Relaxed structures from a DFT study of Ti at the Σ9 (221)[1-10] symmetric tilt grain boundary in fcc Rh

They can include metastable forms and reference structures, such as a clean host or a free molecule. Learned potentials proposed many of the starting structures, and made any amorphous part.

A periodic cell (Rh151Ti), relaxed in r2SCAN with the first 24 atoms held:
152
Lattice="5.3749 8.0623 0 -5.3749 8.0623 0 0 0 24.6096" pbc="T T T"
Rh 0.672 2.05 0.546
Rh -2.016 10.112 0.546
Rh 0.672 10.112 0.546
Rh 3.359 10.112 0.546
Rh -0.672 4.211 1.101
Rh 2.016 4.21 1.101
Rh -0.672 12.273 1.101
Rh 2.016 12.273 1.101
Rh -2.016 6.545 1.684
Rh 0.672 6.545 1.684
Rh 3.359 6.545 1.684
Rh 0.672 14.607 1.684
Rh -0.672 2.514 22.925
Rh -3.359 10.576 22.925
Rh -0.672 10.576 22.925
Rh 2.016 10.576 22.925
Rh -4.703 8.241 23.508
Rh -2.016 8.241 23.508
Rh 0.672 8.241 23.508
Rh 3.359 8.241 23.508
Rh -3.359 6.081 24.064
Rh -0.672 6.081 24.064
Rh 2.016 6.081 24.064
Rh -0.672 14.143 24.064
Rh -3.361 8.73 2.366
Rh -0.672 8.73 2.365
Rh 2.014 8.729 2.364
Rh 4.702 8.729 2.364
Rh 0.671 2.919 3.012
Rh -2.016 10.981 3.014
Rh 0.671 10.981 3.012
Rh 3.358 10.981 3.013
Rh -3.36 5.167 3.609
Rh -0.672 5.167 3.609
Rh 2.017 5.165 3.608
Rh -0.674 13.228 3.609
Rh -4.706 7.39 4.246
Rh 0.671 7.39 4.247
Rh 3.357 7.391 4.245
Rh -2.017 7.389 4.256
Rh -0.673 1.568 4.904
Rh -3.361 9.631 4.905
Rh -0.673 9.63 4.906
Rh 2.014 9.63 4.904
Rh -2.015 3.826 5.519
Rh 0.673 3.826 5.514
Rh -2.015 11.886 5.525
Rh 0.671 11.888 5.515
Rh 2.017 6.049 6.15
Rh -0.675 14.111 6.15
Rh -3.363 6.048 6.155
Rh -0.669 6.047 6.154
Rh -4.704 8.269 6.791
Rh -2.017 8.263 6.777
Rh 0.668 8.269 6.791
Rh 3.357 8.267 6.787
Rh -0.669 2.467 7.401
Rh -3.357 10.529 7.408
Rh -0.674 10.529 7.409
Rh 2.014 10.529 7.402
Rh 0.663 4.721 8.037
Rh 0.682 12.784 8.038
Rh -2.015 4.717 8.057
Rh -2.016 12.764 8.065
Rh -3.359 6.933 8.716
Rh -0.674 6.932 8.715
Rh 2.014 6.921 8.703
Rh -0.672 14.983 8.703
Rh 0.68 1.114 9.299
Rh -2.016 9.178 9.317
Rh 0.664 9.177 9.299
Rh 3.359 9.177 9.291
Rh -0.675 3.373 9.925
Rh 2.016 11.435 9.925
Rh 2.008 3.353 9.955
Rh -0.668 11.416 9.956
Rh 0.684 5.532 10.623
Rh 3.357 5.522 10.65
Rh -2.017 5.562 10.622
Rh 0.656 13.595 10.624
Rh -3.361 7.936 11.241
Rh -0.671 7.932 11.238
Rh 2.017 7.883 11.201
Rh 4.701 7.882 11.2
Rh 0.637 1.997 11.745
Rh 0.7 10.059 11.745
Ti -2.018 10.085 11.786
Rh 3.357 10.053 11.755
Rh -3.36 6.013 12.842
Rh -0.678 6.013 12.843
Rh 2.003 6.03 12.86
Rh -0.668 14.093 12.86
Rh -2.018 3.858 13.407
Rh 0.674 3.86 13.403
Rh -2.017 11.932 13.359
Rh 0.666 11.923 13.403
Rh -3.376 9.572 13.945
Rh -0.663 9.571 13.945
Rh -0.676 1.517 13.984
Rh 2.012 9.579 13.984
Rh -4.702 7.397 14.67
Rh -2.018 7.401 14.661
Rh 0.666 7.398 14.67
Rh 3.357 7.399 14.676
Rh -3.359 5.146 15.313
Rh -0.674 5.146 15.313
Rh 2.012 5.153 15.334
Rh -0.669 13.216 15.334
Rh 0.674 2.902 15.911
Rh -2.017 10.958 15.882
Rh 0.666 10.964 15.91
Rh 3.358 10.96 15.912
Rh -3.355 8.741 16.547
Rh -0.678 8.741 16.549
Rh 2.011 8.74 16.55
Rh 4.705 8.74 16.55
Rh -2.016 6.5 17.201
Rh 0.67 6.497 17.207
Rh 3.358 6.498 17.213
Rh 0.672 14.559 17.207
Rh -0.675 4.236 17.819
Rh 2.015 4.232 17.82
Rh -0.677 12.294 17.82
Rh 2.012 12.298 17.819
Rh 0.671 2.018 18.456
Rh -2.017 10.081 18.452
Rh 0.669 10.08 18.456
Rh 3.358 10.079 18.455
Rh -3.361 7.859 19.087
Rh -0.671 7.859 19.087
Rh 2.015 7.862 19.093
Rh 4.703 7.862 19.093
Rh -2.018 5.597 19.698
Rh 0.671 5.598 19.703
Rh 3.357 5.598 19.705
Rh 0.668 13.661 19.703
Rh -0.674 3.36 20.364
Rh 2.013 3.36 20.365
Rh -0.674 11.422 20.364
Rh 2.012 11.422 20.364
Rh 0.671 1.135 20.998
Rh -2.017 9.199 20.997
Rh 0.669 9.197 20.998
Rh 3.358 9.198 20.997
Rh -3.361 6.95 21.592
Rh -0.674 6.95 21.592
Rh 2.013 6.95 21.596
Rh -0.673 15.012 21.596
Rh -2.017 4.701 22.243
Rh 0.67 4.7 22.245
Rh -2.017 12.762 22.245
Rh 0.67 12.762 22.245

A slab (Rh151Ti, net moment 5.2 μB), relaxed in r2SCAN with the first 24 atoms held:
152
Lattice="5.3749 8.0623 0 -5.3749 8.0623 0 0 0 36.47" pbc="T T F"
Rh -0.674 2.498 16.539
Rh -3.361 10.56 16.539
Rh -0.673 10.56 16.539
Rh 2.014 10.56 16.539
Rh -4.705 8.234 17.149
Rh -2.017 8.234 17.149
Rh 0.67 8.234 17.149
Rh 3.358 8.234 17.149
Rh -3.361 6.07 17.683
Rh -0.674 6.07 17.683
Rh 2.014 6.069 17.683
Rh -0.673 14.132 17.683
Rh 0.67 2.067 18.78
Rh -2.017 10.13 18.78
Rh 0.67 10.13 18.78
Rh 3.358 10.13 18.78
Rh -0.674 4.225 19.342
Rh 2.014 4.225 19.342
Rh -0.673 12.287 19.342
Rh 2.014 12.287 19.342
Rh -2.017 6.571 19.915
Rh 0.67 6.571 19.915
Rh 3.358 6.571 19.915
Rh 0.67 14.633 19.915
Rh -3.365 5.971 6.5
Rh -0.677 5.971 6.501
Rh 2.01 5.971 6.501
Rh -0.677 14.034 6.5
Rh -2.021 3.79 7.076
Rh 0.666 3.79 7.075
Rh -2.021 11.852 7.076
Rh 0.666 11.852 7.076
Rh -0.677 1.584 7.682
Rh -3.365 9.647 7.682
Rh -0.677 9.647 7.682
Rh 2.01 9.647 7.682
Rh -4.706 7.412 8.237
Rh -2.019 7.411 8.237
Rh 0.669 7.412 8.237
Rh 3.356 7.412 8.237
Rh -3.36 5.15 8.933
Rh -0.673 5.15 8.934
Rh 2.014 5.15 8.934
Rh -0.673 13.212 8.934
Rh 0.671 2.882 9.569
Rh -2.016 10.944 9.569
Rh 0.671 10.944 9.569
Rh 3.359 10.944 9.569
Rh -3.36 8.699 10.166
Rh -0.673 8.699 10.166
Rh 2.015 8.699 10.166
Rh 4.702 8.7 10.166
Rh -2.017 6.474 10.822
Rh 0.67 6.474 10.823
Rh 3.357 6.474 10.822
Rh 0.67 14.536 10.822
Rh -0.675 4.232 11.431
Rh 2.013 4.232 11.431
Rh -0.675 12.294 11.431
Rh 2.013 12.294 11.431
Rh 0.669 2.007 12.081
Rh -2.018 10.069 12.081
Rh 0.669 10.069 12.081
Rh 3.357 10.069 12.081
Rh -3.361 7.854 12.703
Rh -0.673 7.854 12.704
Rh 2.014 7.854 12.703
Rh 4.701 7.854 12.703
Rh -2.018 5.595 13.331
Rh 0.67 5.595 13.331
Rh 3.357 5.595 13.331
Rh 0.67 13.658 13.331
Rh -0.675 3.348 13.989
Rh 2.012 3.348 13.989
Rh -0.675 11.41 13.988
Rh 2.012 11.41 13.989
Rh 0.669 1.122 14.62
Rh -2.019 9.185 14.62
Rh 0.669 9.184 14.62
Rh 3.356 9.184 14.62
Rh -3.362 6.948 15.224
Rh -0.675 6.948 15.224
Rh 2.013 6.948 15.224
Rh -0.675 15.011 15.224
Rh -2.019 4.691 15.861
Rh 0.669 4.691 15.861
Rh -2.018 12.753 15.861
Rh 0.668 12.753 15.861
Rh -3.364 8.751 20.6
Rh -0.675 8.753 20.608
Rh 2.014 8.751 20.6
Rh 4.7 8.754 20.61
Rh 0.668 2.947 21.247
Rh 3.357 11.009 21.248
Rh -2.022 11.004 21.254
Rh 0.672 11.004 21.254
Rh -0.675 5.19 21.849
Rh -0.674 13.248 21.829
Rh -3.364 5.19 21.851
Rh 2.015 5.19 21.851
Rh -4.709 7.412 22.484
Rh -2.02 7.412 22.481
Rh 0.671 7.412 22.481
Rh 3.359 7.412 22.483
Rh -0.674 1.592 23.141
Rh -3.355 9.664 23.124
Rh -0.673 9.659 23.146
Rh 2.007 9.663 23.124
Rh -2.021 3.854 23.768
Rh 0.674 3.853 23.767
Rh -2.014 11.921 23.772
Rh 0.667 11.92 23.771
Rh -3.372 6.073 24.392
Rh -0.674 6.071 24.392
Rh 2.023 6.072 24.391
Rh -0.674 14.145 24.402
Rh -4.712 8.291 25.042
Rh -2.021 8.287 25.041
Rh 0.672 8.287 25.042
Rh 3.362 8.291 25.042
Rh -0.674 2.467 25.648
Rh -3.373 10.515 25.642
Rh -0.674 10.536 25.648
Rh 2.025 10.514 25.642
Rh -2.023 4.702 26.301
Rh 0.676 4.701 26.301
Rh -2.006 12.778 26.303
Rh 0.66 12.777 26.304
Rh -3.384 6.947 26.905
Rh -0.672 6.947 26.902
Rh 2.039 6.945 26.904
Ti -0.673 14.995 26.99
Rh 0.663 1.135 27.535
Rh -2.02 9.222 27.53
Rh 0.674 9.22 27.53
Rh 3.366 9.198 27.536
Rh -0.675 3.418 28.217
Rh 2.024 3.434 28.226
Rh -0.675 11.49 28.229
Rh 2.002 11.497 28.228
Rh -2.015 5.656 28.784
Rh 0.662 5.655 28.783
Rh 3.359 5.651 28.805
Rh 0.665 13.713 28.804
Rh -3.374 7.861 29.393
Rh -0.676 7.859 29.381
Rh 2.022 7.86 29.393
Rh 4.699 7.859 29.387
Rh 0.678 2.006 29.958
Rh -2.021 10.042 29.959
Rh 0.666 10.042 29.959
Rh 3.345 10.068 29.957

A slab (Rh151Ti, net moment 3.8 μB), relaxed in r2SCAN with the first 24 atoms held:
152
Lattice="5.3749 8.0623 0 -5.3749 8.0623 0 0 0 36.47" pbc="T T F"
Rh -0.674 2.498 16.539
Rh -3.361 10.56 16.539
Rh -0.673 10.56 16.539
Rh 2.014 10.56 16.539
Rh -4.705 8.234 17.149
Rh -2.017 8.234 17.149
Rh 0.67 8.234 17.149
Rh 3.358 8.234 17.149
Rh -3.361 6.07 17.683
Rh -0.674 6.07 17.683
Rh 2.014 6.069 17.683
Rh -0.673 14.132 17.683
Rh 0.67 2.067 18.78
Rh -2.017 10.13 18.78
Rh 0.67 10.13 18.78
Rh 3.358 10.13 18.78
Rh -0.674 4.225 19.342
Rh 2.014 4.225 19.342
Rh -0.673 12.287 19.342
Rh 2.014 12.287 19.342
Rh -2.017 6.571 19.915
Rh 0.67 6.571 19.915
Rh 3.358 6.571 19.915
Rh 0.67 14.633 19.915
Rh -3.365 5.971 6.501
Rh -0.677 5.971 6.501
Rh 2.01 5.971 6.501
Rh -0.677 14.034 6.501
Rh -2.021 3.79 7.076
Rh 0.666 3.79 7.076
Rh -2.021 11.853 7.076
Rh 0.666 11.852 7.076
Rh -0.677 1.584 7.682
Rh -3.365 9.647 7.682
Rh -0.677 9.647 7.682
Rh 2.01 9.647 7.682
Rh -4.706 7.411 8.237
Rh -2.019 7.411 8.237
Rh 0.668 7.411 8.237
Rh 3.356 7.411 8.237
Rh -3.36 5.15 8.934
Rh -0.673 5.15 8.934
Rh 2.014 5.15 8.934
Rh -0.673 13.212 8.934
Rh 0.671 2.882 9.569
Rh -2.016 10.944 9.569
Rh 0.671 10.944 9.569
Rh 3.359 10.944 9.569
Rh -3.36 8.699 10.166
Rh -0.673 8.699 10.166
Rh 2.015 8.699 10.166
Rh 4.702 8.699 10.166
Rh -2.017 6.474 10.823
Rh 0.67 6.474 10.822
Rh 3.357 6.474 10.823
Rh 0.67 14.536 10.822
Rh -0.675 4.231 11.431
Rh 2.013 4.231 11.431
Rh -0.675 12.294 11.431
Rh 2.013 12.294 11.431
Rh 0.669 2.007 12.082
Rh -2.018 10.069 12.082
Rh 0.669 10.069 12.082
Rh 3.357 10.069 12.082
Rh -3.361 7.854 12.704
Rh -0.674 7.854 12.704
Rh 2.014 7.854 12.704
Rh 4.701 7.854 12.704
Rh -2.018 5.595 13.331
Rh 0.67 5.595 13.331
Rh 3.357 5.595 13.331
Rh 0.67 13.658 13.331
Rh -0.675 3.347 13.989
Rh 2.012 3.348 13.989
Rh -0.675 11.41 13.989
Rh 2.012 11.41 13.989
Rh 0.669 1.122 14.62
Rh -2.018 9.185 14.62
Rh 0.669 9.184 14.62
Rh 3.356 9.184 14.62
Rh -3.362 6.948 15.224
Rh -0.675 6.948 15.224
Rh 2.012 6.948 15.224
Rh -0.675 15.01 15.224
Rh -2.019 4.691 15.862
Rh 0.669 4.69 15.861
Rh -2.019 12.753 15.861
Rh 0.668 12.753 15.861
Rh -3.363 8.754 20.605
Rh -0.674 8.754 20.605
Rh 2.012 8.754 20.607
Rh 4.7 8.754 20.608
Rh 0.67 2.942 21.248
Rh 0.668 11.004 21.248
Rh -2.018 11.005 21.253
Rh 3.356 11.005 21.252
Rh -3.364 5.187 21.85
Rh -0.672 5.187 21.849
Rh 2.015 5.189 21.845
Rh -0.677 13.252 21.845
Rh -4.706 7.412 22.481
Rh -2.019 7.405 22.465
Rh 0.668 7.412 22.48
Rh 3.356 7.41 22.48
Rh -0.672 1.594 23.143
Rh -3.359 9.658 23.143
Rh -0.676 9.658 23.143
Rh 2.012 9.656 23.143
Rh 0.66 3.865 23.747
Rh 0.681 11.927 23.748
Rh -2.016 3.859 23.768
Rh -2.018 11.914 23.767
Rh -3.359 6.074 24.395
Rh -0.677 6.072 24.394
Rh 2.009 6.069 24.39
Rh -0.671 14.13 24.39
Rh -4.696 8.296 25.043
Rh -2.018 8.303 25.039
Rh 0.658 8.296 25.044
Rh 3.357 8.292 25.046
Rh -0.672 2.467 25.649
Rh 2.012 10.53 25.648
Rh -3.355 10.531 25.655
Rh -0.68 10.531 25.654
Rh -2.018 4.7 26.302
Rh 0.681 4.676 26.294
Rh 0.659 12.738 26.294
Rh -2.017 12.753 26.303
Rh 2.007 6.939 26.901
Rh -3.348 6.961 26.907
Rh -0.684 6.959 26.906
Rh -0.665 15 26.902
Rh 0.693 1.147 27.539
Rh 0.649 9.21 27.539
Rh 3.358 9.213 27.533
Ti -2.019 9.19 27.62
Rh -0.673 3.418 28.219
Rh 2.016 3.398 28.226
Rh -0.677 11.458 28.222
Rh 2.01 11.482 28.22
Rh 3.355 5.647 28.776
Rh -2.02 5.656 28.793
Rh 0.657 5.663 28.785
Rh 0.678 13.726 28.785
Rh 4.684 7.85 29.387
Rh -3.359 7.855 29.397
Rh -0.681 7.854 29.397
Rh 2.025 7.852 29.388
Rh 0.671 1.972 29.96
Rh -2.02 10.043 29.97
Rh 0.662 10.034 29.96
Rh 3.354 10.037 29.953

A slab (Rh151Ti, net moment 5.3 μB), relaxed in r2SCAN with the first 24 atoms held:
152
Lattice="5.3749 8.0623 0 -5.3749 8.0623 0 0 0 36.47" pbc="T T F"
Rh -0.674 2.498 16.539
Rh -3.361 10.56 16.539
Rh -0.673 10.56 16.539
Rh 2.014 10.56 16.539
Rh -4.705 8.234 17.149
Rh -2.017 8.234 17.149
Rh 0.67 8.234 17.149
Rh 3.358 8.234 17.149
Rh -3.361 6.07 17.683
Rh -0.674 6.07 17.683
Rh 2.014 6.069 17.683
Rh -0.673 14.132 17.683
Rh 0.67 2.067 18.78
Rh -2.017 10.13 18.78
Rh 0.67 10.13 18.78
Rh 3.358 10.13 18.78
Rh -0.674 4.225 19.342
Rh 2.014 4.225 19.342
Rh -0.673 12.287 19.342
Rh 2.014 12.287 19.342
Rh -2.017 6.571 19.915
Rh 0.67 6.571 19.915
Rh 3.358 6.571 19.915
Rh 0.67 14.633 19.915
Rh -3.365 5.971 6.5
Rh -0.677 5.971 6.5
Rh 2.01 5.971 6.5
Rh -0.677 14.033 6.5
Rh -2.021 3.79 7.075
Rh 0.666 3.79 7.075
Rh -2.021 11.852 7.076
Rh 0.666 11.852 7.075
Rh -0.677 1.584 7.682
Rh -3.365 9.647 7.682
Rh -0.677 9.647 7.682
Rh 2.01 9.647 7.682
Rh -4.706 7.411 8.237
Rh -2.019 7.411 8.237
Rh 0.669 7.411 8.237
Rh 3.356 7.411 8.237
Rh -3.361 5.15 8.933
Rh -0.673 5.15 8.933
Rh 2.014 5.15 8.933
Rh -0.673 13.212 8.933
Rh 0.671 2.882 9.569
Rh -2.016 10.944 9.569
Rh 0.671 10.944 9.569
Rh 3.359 10.944 9.569
Rh -3.36 8.699 10.166
Rh -0.673 8.699 10.166
Rh 2.014 8.699 10.166
Rh 4.702 8.699 10.166
Rh -2.017 6.474 10.822
Rh 0.67 6.474 10.822
Rh 3.357 6.474 10.822
Rh 0.67 14.536 10.822
Rh -0.675 4.231 11.431
Rh 2.013 4.231 11.431
Rh -0.675 12.294 11.431
Rh 2.013 12.294 11.431
Rh 0.669 2.007 12.081
Rh -2.018 10.069 12.081
Rh 0.669 10.069 12.081
Rh 3.357 10.069 12.081
Rh -3.361 7.854 12.704
Rh -0.674 7.854 12.703
Rh 2.014 7.854 12.704
Rh 4.701 7.854 12.704
Rh -2.018 5.595 13.331
Rh 0.67 5.595 13.331
Rh 3.357 5.595 13.331
Rh 0.67 13.658 13.331
Rh -0.675 3.348 13.989
Rh 2.012 3.347 13.989
Rh -0.675 11.409 13.989
Rh 2.012 11.41 13.989
Rh 0.669 1.122 14.62
Rh -2.019 9.184 14.62
Rh 0.669 9.184 14.62
Rh 3.356 9.184 14.62
Rh -3.362 6.948 15.224
Rh -0.675 6.948 15.224
Rh 2.013 6.948 15.224
Rh -0.675 15.01 15.224
Rh -2.019 4.69 15.861
Rh 0.669 4.691 15.861
Rh -2.019 12.753 15.861
Rh 0.669 12.753 15.861
Rh -3.362 8.754 20.607
Rh -0.675 8.752 20.613
Rh 2.012 8.755 20.607
Rh 4.7 8.755 20.608
Rh 0.669 2.946 21.252
Rh -2.018 11.007 21.252
Rh 0.669 11.006 21.252
Rh 3.356 11.009 21.252
Rh -3.364 5.187 21.847
Rh -0.674 5.189 21.85
Rh 2.015 5.187 21.846
Rh -0.674 13.249 21.854
Rh -4.709 7.412 22.478
Rh -2.023 7.409 22.483
Rh 0.673 7.41 22.483
Rh 3.359 7.412 22.478
Rh -0.674 1.595 23.142
Rh -0.675 9.644 23.125
Rh -3.36 9.659 23.145
Rh 2.012 9.659 23.145
Rh -2.019 3.858 23.767
Rh 0.672 3.858 23.767
Rh -2.015 11.915 23.77
Rh 0.668 11.915 23.77
Rh -3.354 6.081 24.376
Rh -0.674 6.077 24.394
Rh 2.006 6.081 24.375
Rh -0.675 14.13 24.391
Rh -4.704 8.292 25.044
Rh -2.018 8.301 25.046
Rh 0.668 8.3 25.047
Rh 3.355 8.292 25.044
Rh -0.673 2.475 25.652
Rh -3.358 10.542 25.654
Rh 2.011 10.543 25.655
Rh -0.674 10.552 25.662
Rh -2.017 4.705 26.302
Rh 0.672 4.705 26.303
Rh -2.009 12.755 26.32
Rh 0.662 12.755 26.319
Rh -3.367 6.929 26.897
Rh -0.673 6.945 26.91
Rh 2.021 6.929 26.897
Rh -0.673 14.994 26.912
Rh 0.673 1.148 27.542
Rh -2.008 9.237 27.543
Rh 0.661 9.236 27.541
Rh 3.355 9.211 27.541
Rh -0.674 3.422 28.232
Rh 2.003 3.415 28.233
Rh 2.023 11.48 28.232
Ti -0.676 11.438 28.277
Rh 3.366 5.646 28.795
Rh -2.034 5.657 28.788
Rh 0.682 5.657 28.788
Rh 0.655 13.705 28.795
Rh -3.358 7.868 29.396
Rh -0.676 7.874 29.395
Rh 2.005 7.87 29.396
Rh 4.698 7.853 29.394
Rh 0.666 1.984 29.968
Rh 3.358 10.047 29.967
Rh -2.001 10.058 29.985
Rh 0.647 10.059 29.982
